Relaxed structures: V5RhSi2

One point defect at a time was put into V5RhSi2: Si vacancy; V vacancy (site 1 of 2). The perfect cell has 32 atoms. Its lattice was held, and the atoms relaxed.

A neutral Si vacancy in V5RhSi2 (P-4m2), 32-atom cell, relaxed in r2SCAN:
{"group": "Imm2", "cell": {"a": 9.287, "b": 9.287, "c": 9.459}, "sites": [["Rh", "4c", 0.2487, 0.5, 0.9997], ["Rh", "4c", 0.249, 0, 0.0003], ["Si", "2a", 0, 0, 0.3694], ["Si", "2a", 0, 0, 0.8696], ["Si", "2b", 0, 0.5, 0.3703], ["Si", "8e", 0.2496, 0.2505, 0.6292], ["V", "4c", 0.2441, 0.5, 0.754], ["V", "4c", 0.2497, 0, 0.7498], ["V", "4d", 0, 0.1266, 0.6268], ["V", "4d", 0, 0.1277, 0.1267], ["V", "4d", 0, 0.3743, 0.1273], ["V", "4d", 0, 0.3745, 0.6242], ["V", "8e", 0.1216, 0.2547, 0.8734], ["V", "8e", 0.1261, 0.2498, 0.373]]}

A neutral Si vacancy in V5RhSi2 (P-4m2), 32-atom cell, relaxed in PBEsol:
{"group": "Imm2", "cell": {"a": 9.23, "b": 9.23, "c": 9.431}, "sites": [["Rh", "4c", 0.2483, 0, 0.9996], ["Rh", "4c", 0.2489, 0.5, 0.0003], ["Si", "2a", 0, 0, 0.3702], ["Si", "2b", 0, 0.5, 0.3695], ["Si", "2b", 0, 0.5, 0.8698], ["Si", "8e", 0.2496, 0.2494, 0.6293], ["V", "4c", 0.2444, 0, 0.7539], ["V", "4c", 0.2497, 0.5, 0.7498], ["V", "4d", 0, 0.1251, 0.6239], ["V", "4d", 0, 0.1254, 0.1266], ["V", "4d", 0, 0.3726, 0.1266], ["V", "4d", 0, 0.3737, 0.6267], ["V", "8e", 0.1214, 0.2449, 0.8736], ["V", "8e", 0.1262, 0.2503, 0.3732]]}

A neutral V vacancy (site 1 of 2) in V5RhSi2 (P-4m2), 32-atom cell, relaxed in r2SCAN:
{"group": "I-4m2", "cell": {"a": 9.287, "c": 9.459}, "sites": [["Rh", "2c", 0, 0.5, 0.25], ["Rh", "2d", 0, 0.5, 0.75], ["Rh", "4e", 0, 0, 0.2395], ["Si", "8i", 0, 0.2458, 0.8783], ["Si", "8i", 0, 0.2478, 0.3805], ["V", "2b", 0, 0, 0.5], ["V", "4f", 0, 0.5, 0.5001], ["V", "16j", 0.1265, 0.2511, 0.6227], ["V", "16j", 0.1268, 0.2523, 0.1269]]}

A neutral V vacancy (site 1 of 2) in V5RhSi2 (P-4m2), 32-atom cell, relaxed in PBEsol:
{"group": "I-4m2", "cell": {"a": 9.23, "c": 9.431}, "sites": [["Rh", "2c", 0, 0.5, 0.25], ["Rh", "2d", 0, 0.5, 0.75], ["Rh", "4e", 0, 0, 0.2393], ["Si", "8i", 0, 0.2449, 0.879], ["Si", "8i", 0, 0.2475, 0.3807], ["V", "2b", 0, 0, 0.5], ["V", "4f", 0, 0.5, 0.5002], ["V", "16j", 0.1265, 0.2513, 0.6232], ["V", "16j", 0.1267, 0.2524, 0.127]]}
